Relaxed structures: amorphous Si68Ca32 oxynitride with 58% N

A learned potential made each cell by melting and quenching, and DFT then relaxed it at 0 K.

A cell of the glass, with its volume free (Ca14N32O24Si29), relaxed in r2SCAN+rVV10:
99
Lattice="10.8111 0 0 0 10.8111 0 0 0 10.8111" pbc="T T T"
Si 4.964 1.477 0.168
O 4.46 8.507 0.198
O 10.628 9.874 0.272
Si 7.618 10.312 0.277
O 0.182 1.913 0.384
Ca 1.016 3.952 0.445
N 9.608 7.557 0.426
N 3.073 4.86 0.592
Ca 2.647 7.203 0.627
N 8.475 0.829 0.91
N 7.237 8.938 1.198
N 6.7 4.104 1.447
N 9.495 4.954 1.389
Si 9.973 1.293 1.499
Si 7.775 5.373 1.598
Ca 2.371 0.307 1.765
N 4.879 1.778 1.822
Si 8.49 8 1.762
O 1.594 8.835 1.816
Si 0.103 9.429 1.86
Ca 4.444 4.16 2.423
Ca 5.335 8.301 2.453
N 0.056 0.25 2.573
O 9.608 2.541 2.579
Ca 7.353 2.123 2.652
N 7.626 6.71 2.656
O 4.111 10.137 2.682
Si 9.89 4.134 2.807
O 0.699 4.398 2.785
N 9.692 8.659 2.781
Si 4.935 0.629 3.086
O 6.479 0.063 3.365
O 4.323 6.361 3.423
N 2.778 3.035 3.745
Si 1.667 4.159 4.095
O 9.108 4.63 4.095
Si 0.397 0.332 4.286
N 2.128 0.299 4.323
O 2.02 5.75 4.445
Si 7.426 7.073 4.406
N 6.361 8.39 4.548
Si 9.605 8.927 4.493
N 4.629 1.385 4.627
Si 3.377 6.643 4.682
O 2.911 8.222 4.703
Si 6.928 9.944 4.669
Si 2.951 1.769 4.881
N 0.36 9.463 4.931
N 8.581 10.249 4.954
N 8.914 7.523 5.14
Si 2.067 9.576 5.205
N 7.404 1.942 5.276
O 0.614 3.881 5.312
O 6.686 5.845 5.268
Ca 10.624 6.05 5.273
N 10.418 1.431 5.366
Si 8.774 0.976 5.793
Si 5.846 1.443 5.831
O 6.135 10.54 6.033
Ca 8.028 4.012 6.139
Si 0.63 2.535 6.34
N 3.971 6.269 6.342
N 2.24 2.057 6.398
Ca 4.714 8.723 6.581
Si 5.738 5.866 6.681
O 2.691 9.768 6.673
O 9.388 5.515 7.238
N 6.013 4.362 7.296
N 1.152 5.813 7.343
O 8.69 0.873 7.406
N 5.161 1.757 7.36
O 6.294 7.17 7.546
Ca 8.624 7.731 7.459
Si 2.876 5.74 7.681
N 10.705 3.104 7.781
Ca 3.098 0.681 8.009
Si 10.643 4.758 7.975
Si 4.983 3.285 8.065
Ca 6.78 0.172 8.287
N 3.525 4.364 8.442
O 4.824 9.604 8.647
Si 0.846 6.886 8.724
N 10.694 8.224 8.743
O 2.533 6.918 8.984
Ca 9.369 1.819 9.359
O 7.599 3.193 9.62
N 10.773 5.519 9.618
N 8.321 9.593 9.598
N 4.795 2.809 9.905
Ca 6.293 7.438 9.88
Si 4.01 4.385 10.132
O 5.468 5.245 10.096
Si 9.809 8.851 10.052
Si 4.687 9.904 10.224
O 3.603 0.355 10.511
Si 6.846 4.305 10.484
N 6.034 0.146 10.586
N 7.815 5.787 10.589
Si 9.518 5.935 10.764

A cell of the glass, with its volume free (Ca13N32O23Si29), relaxed in r2SCAN+rVV10:
97
Lattice="10.712 0 0 0 10.712 0 0 0 10.712" pbc="T T T"
N 2.837 0.504 0.045
O 0.276 10.126 0.023
Si 6.68 2.523 0.115
O 6.104 10.095 0.065
Si 8.323 7.128 0.234
N 0.928 7.531 0.315
O 0.563 2.02 0.575
O 5.185 2.039 0.563
Si 1.292 0.541 0.721
Si 3.55 1.995 0.677
Si 0.234 6.01 0.739
Si 10.483 8.679 0.735
Si 5.814 8.778 0.881
N 7.838 1.877 1.207
N 9.303 6.182 1.186
Ca 2.83 8.789 1.223
N 7.157 7.765 1.334
Ca 8.984 3.805 1.518
Ca 5.558 5.812 1.693
O 4.817 8.901 2.138
O 0.833 5.72 2.326
N 9.792 9.015 2.253
Ca 5.278 0.405 2.408
N 3.33 1.914 2.361
N 1.331 10.672 2.362
Ca 1.793 3.605 2.503
N 7.447 10.224 2.516
O 7.125 4.597 2.746
Si 8.051 8.699 2.658
Si 7.929 1.092 2.807
Si 10.581 10.232 3.23
O 2.043 7.953 3.26
Si 2.488 0.874 3.386
Si 1.779 6.335 3.515
N 9.567 0.948 3.574
N 3.094 5.343 3.592
O 10.228 3.596 3.678
Ca 9.357 5.888 3.7
O 6.779 1.722 3.772
N 7.979 7.884 4.149
O 1.423 1.908 4.163
Si 6.476 4.676 4.194
N 3.616 0.053 4.322
N 5.673 6.236 4.311
Si 10.51 2.177 4.44
N 0.281 9.62 4.746
O 5.095 3.942 4.76
Si 1.402 8.421 4.769
Si 4.192 5.433 4.885
N 0.711 6.712 4.89
Si 6.576 7.507 5.073
O 7.739 4.514 5.193
Ca 5.175 1.747 5.344
N 5.618 8.857 5.587
Si 3.987 9.686 5.565
Ca 8.881 9.675 5.671
N 2.726 8.511 5.849
O 10.453 2.058 6.077
N 3.631 5.799 6.406
Si 0.273 6.193 6.477
Si 7.976 5.274 6.611
N 7.266 6.81 6.565
O 7.036 2.124 6.708
N 9.651 5.323 6.803
Si 2.845 7.179 6.952
N 4.473 10.596 6.982
Si 5.84 9.64 7.145
O 7.298 10.457 7.237
Si 0.174 1.512 7.638
N 1.298 6.783 7.607
O 1.097 0.178 7.677
O 4.652 2.968 7.681
O 9.062 8.481 7.675
Si 7.793 1.184 7.888
Si 6.236 2.957 7.902
N 7.19 4.399 7.907
Si 7.707 7.663 8.007
O 3.555 7.788 8.343
Ca 3.097 1.039 8.431
N 9.358 1.259 8.35
Ca 3.197 4.529 8.385
N 6.194 8.47 8.368
N 1.023 2.772 8.522
Ca 0.414 8.869 8.558
Ca 9.622 3.946 8.719
Si 4.971 7.507 9.048
O 5.216 5.863 9.06
N 6.828 1.902 9.164
Si 6.742 5.222 9.348
N 7.806 6.569 9.398
Si 1.235 3.182 10.192
O 9.168 8.498 10.435
N 2.879 3.358 10.603
N 0.288 4.54 10.609
Ca 8.229 10.689 10.636
N 6.782 4.239 10.684
O 4.809 7.74 10.67

A cell of the glass, with its volume free (Ca13N32O23Si29), relaxed in r2SCAN+rVV10:
97
Lattice="10.7354 0 0 0 10.7354 0 0 0 10.7354" pbc="T T T"
Ca 8.487 6.461 0.035
N 4.762 2.932 0.094
N 4.184 10.589 0.128
Si 10.496 9.616 0.193
O 7.748 0.707 0.605
N 9.516 2.798 0.729
Si 6.184 3.58 0.655
O 10.276 8.062 0.669
Si 2.536 10.489 0.688
O 2.403 1.457 0.757
N 10.677 5.514 1.202
Si 5.432 6.849 1.406
O 10.239 10.595 1.437
N 6.961 7.443 1.543
Si 8.367 1.954 1.586
O 5.394 4.999 1.622
Ca 6.166 10.09 1.647
Si 10.689 7.004 1.907
N 6.891 2.764 1.967
Ca 0.437 3.31 2.239
O 2.408 10.047 2.294
N 1.452 7.552 2.647
O 3.005 5.106 2.694
N 4.444 7.296 2.825
O 9.379 7.134 2.872
Si 7.893 7.882 2.941
N 8.105 9.533 2.924
Si 9.472 10.431 2.903
Si 4.563 4.606 3.047
N 8.933 1.321 3.051
Si 2.842 6.71 3.2
O 4.576 3.019 3.346
Si 6.078 2.151 3.391
Si 1.5 9.138 3.356
N 5.673 0.575 3.569
N 0.055 9.884 3.879
Ca 3.488 0.742 4.05
N 9.935 3.297 4.445
N 5.364 5.327 4.368
Si 5.421 7.202 4.388
N 7.019 7.634 4.368
Si 8.728 2.136 4.529
O 8.183 5.396 4.635
N 7.048 2.944 4.661
O 0.079 5.829 4.75
N 1.362 1.404 4.812
N 2.662 6.633 4.943
N 2.28 9.38 4.919
Si 6.802 4.608 5.018
Si 9.614 4.757 5.036
Ca 6.656 9.914 5.151
O 2.051 4.042 5.259
Si 0.94 10.58 5.251
Si 1.5 5.56 5.465
N 4.799 8.121 5.65
N 8.539 0.996 5.779
Si 3.133 8.125 5.866
Si 1.598 2.551 5.995
O 3.191 2.189 6.444
Ca 4.251 4.259 6.404
Ca 8.008 7.011 6.463
O 6.601 4.897 6.629
Si 9.366 10.553 6.57
O 9.467 4.849 6.718
N 0.261 10.398 6.779
N 8.438 9.251 7.015
O 1.164 5.633 7.129
Ca 7.382 2.575 7.22
O 4.587 0.066 7.306
N 0.718 2.93 7.385
N 2.648 7.914 7.5
Si 4.134 1.554 7.648
O 5.284 2.682 7.696
Si 10.677 4.338 7.726
O 3.7 5.433 8.236
Si 2.38 6.41 8.238
Ca 0.74 8.846 8.391
Si 8.045 8.986 8.658
Ca 5.998 5.696 8.805
N 7.492 7.429 8.84
Ca 4.729 9.243 8.863
O 3.209 1.653 9.025
N 8.649 1.944 9.045
O 6.988 10.276 9.111
N 10.04 4.523 9.313
Ca 0.829 1.889 9.595
N 1.499 6.33 9.641
N 9.325 9.835 9.66
Si 8.217 0.494 9.778
Si 8.816 3.377 10.033
N 7.319 4.269 10.307
Si 0.583 5.124 10.429
N 1.324 9.947 10.368
Si 3.866 1.56 10.584
Ca 3.405 4.898 10.594
O 1.511 3.798 10.709
O 4.762 6.837 10.675

A cell of the glass, with its volume free (Ca14N32O24Si29), relaxed in r2SCAN+rVV10:
99
Lattice="10.6689 0 0 0 10.6689 0 0 0 10.6689" pbc="T T T"
Ca 3.699 5.3 0.119
O 5.845 1.22 0.208
Si 1.276 2.113 0.322
Ca 9.311 7.181 0.323
Si 1.684 8.033 0.333
O 10.411 1.66 0.477
Si 0.502 4.97 0.474
Ca 6.798 9.569 0.545
N 5.099 7.459 0.573
Si 5.853 2.781 0.806
Si 3.254 10.5 0.84
N 4.259 3.277 1.011
Si 6.388 6.522 1.063
N 1.225 6.417 1.19
N 2.434 9.097 1.545
O 10.219 4.398 1.581
N 8.243 0.341 1.746
Ca 10.509 10.343 1.795
O 1.792 2.49 1.859
O 7.438 7.676 1.872
Ca 8.786 2.757 2.01
Si 3.425 2.49 2.197
N 3.73 0.783 2.274
N 5.889 5.534 2.279
O 6.484 2.842 2.395
N 10.002 7.98 2.439
Si 0.485 6.851 2.817
O 5.948 10.263 3.083
Si 7.567 0.061 3.227
Si 6.444 4.298 3.222
Si 8.523 7.932 3.154
Ca 5.208 7.638 3.309
Si 2.149 9.171 3.313
Si 4.498 0.088 3.64
Ca 0.853 3.711 3.588
O 3.305 3.217 3.708
O 8.012 4.483 3.707
O 10.411 5.696 3.728
N 1.739 7.529 3.799
O 3.727 9.294 3.905
N 1.126 10.293 3.938
O 9.772 2.548 3.974
N 8.104 9.316 4.027
O 4.042 6.125 4.419
O 7.677 1.125 4.477
O 5.54 4.046 4.568
Si 9.008 5.447 4.639
N 8.243 6.98 4.586
Si 3.88 4.422 4.813
Si 2.519 6.617 4.987
O 4.464 0.818 5.08
N 2.044 4.975 5.114
Si 8.991 1.842 5.188
Si 7.471 8.383 5.372
O 5.88 8.116 5.465
Ca 2.043 0.868 5.613
Ca 10.306 9.398 5.584
N 10.21 1.069 6.07
N 9.484 4.953 6.134
O 8.017 2.676 6.305
Ca 5.535 2.456 6.573
N 3.97 4.229 6.562
N 2.664 6.925 6.735
Si 2.495 5.071 6.771
N 8.139 8.941 6.765
Ca 4.892 9.67 6.908
Si 8.687 3.92 7.181
Ca 5.385 6.157 7.26
Si 10.408 1.35 7.703
Ca 9.084 6.81 7.682
N 2.622 9.774 7.687
O 1.394 4.679 7.835
N 0.33 8.207 7.843
Si 2.039 8.166 7.945
O 1.394 1.469 7.989
N 7.565 4.838 8.036
N 9.86 2.987 8.239
Si 8.041 9.739 8.248
N 4.238 1.198 8.316
O 5.147 8.05 8.462
N 9.638 0.05 8.552
Si 2.671 0.552 8.649
N 6.74 0.042 8.702
Si 0.376 4.05 8.882
Si 10.241 9.129 9.105
O 5.265 5.105 9.302
Si 5.293 0.532 9.45
N 8.573 8.584 9.397
Si 6.831 4.727 9.556
N 2.716 7.659 9.634
O 10.357 5.394 9.693
Si 4.4 8.203 9.884
Ca 8.376 1.469 10.043
N 1.35 3.697 10.269
N 2.298 0.82 10.417
N 4.445 9.904 10.366
N 7.107 3.394 10.53
O 7.397 6.019 10.54
N 0.324 8.88 10.57

A cell of the glass, with its volume free (Ca13N32O23Si29), relaxed in r2SCAN+rVV10:
97
Lattice="10.6334 0 0 0 10.6334 0 0 0 10.6334" pbc="T T T"
Si 3.257 0.162 0.12
Si 1.545 2.525 0.09
N 10.542 2.826 0.093
Si 7.306 2.563 0.204
N 8.25 8.083 0.166
N 0.023 9.495 0.28
N 5.395 8.13 0.542
N 3.5 5.868 0.554
N 7.035 0.925 0.701
O 4.317 1.169 0.903
Ca 4.226 3.539 1.078
N 10.035 5.353 1.242
N 2.839 9.443 1.163
N 8.144 3.389 1.445
Si 9.837 3.666 1.398
Si 1.104 9.05 1.514
O 2.141 2.747 1.614
O 1.249 7.396 1.553
Si 5.736 0.886 1.784
Si 4.444 8.791 1.845
Ca 8.328 6.825 2.052
Ca 8.872 10.573 2.107
Si 3.183 5.958 2.23
Si 0.395 6.142 2.359
N 5.263 10.083 2.639
Si 7.146 3.846 2.74
N 5.873 2.448 2.786
N 1.726 5.172 2.754
N 4.157 7.352 2.804
N 10.449 3.061 2.932
Si 1.53 3.432 3.022
N 6.768 5.486 2.95
O 0.387 9.468 2.97
N 4.203 4.863 3.175
Si 5.321 6.125 3.512
O 8.44 8.806 3.45
N 10.161 6.81 3.621
Si 9.981 8.421 3.969
N 2.57 2.788 4.191
Ca 3.952 0.878 4.295
Si 9.438 2.58 4.276
N 7.84 3.366 4.31
N 9.077 0.925 4.461
Si 6.337 2.384 4.491
Ca 6.366 9.074 4.541
Si 3.707 3.959 4.563
N 6.345 0.803 5.006
N 5.421 6.696 5.152
Ca 0.468 0.305 5.401
O 10.555 3.004 5.419
N 5.143 3.343 5.365
O 10.364 8.872 5.459
O 3.171 5.115 5.617
Si 3.793 6.601 5.603
Si 7.891 0.66 5.732
O 2.648 10.499 5.707
Ca 7.524 5.519 5.836
N 2.606 7.666 5.819
O 7.737 9.69 6.295
Si 2.825 9.122 6.564
Ca 0.368 7.268 6.884
Si 0.274 3.001 7.011
O 4.441 9.287 7.032
N 8.073 1.53 7.131
Si 5.219 3.319 7.112
O 8.329 7.255 7.076
O 1.862 3.457 7.327
O 0.467 1.417 7.397
O 4.814 1.842 7.608
Si 7.949 8.721 7.593
N 9.67 3.908 7.722
N 6.793 3.986 7.686
Ca 2.704 1.091 7.856
Si 8.251 2.992 7.89
O 1.874 9.222 7.874
N 4.376 4.494 8.12
Si 2.668 4.45 8.402
O 1.792 5.798 8.437
Si 4.808 8.928 8.565
O 9.099 9.419 8.598
N 6.519 8.816 8.666
Ca 6.399 0.813 8.819
O 4.037 7.562 9.036
Si 5.903 4.607 9.107
O 10.419 7.308 9.223
Ca 10.194 0.802 9.347
O 8.218 2.357 9.47
O 4.23 10.213 9.464
Ca 10.466 5.086 9.57
Ca 1.906 7.7 9.721
O 2.418 3.643 9.841
N 6.16 6.179 9.775
Si 9.625 8.512 9.964
N 1.998 1.023 10.107
Si 6.776 7.835 10.141
N 5.966 3.407 10.285
Si 4.656 6.746 10.42
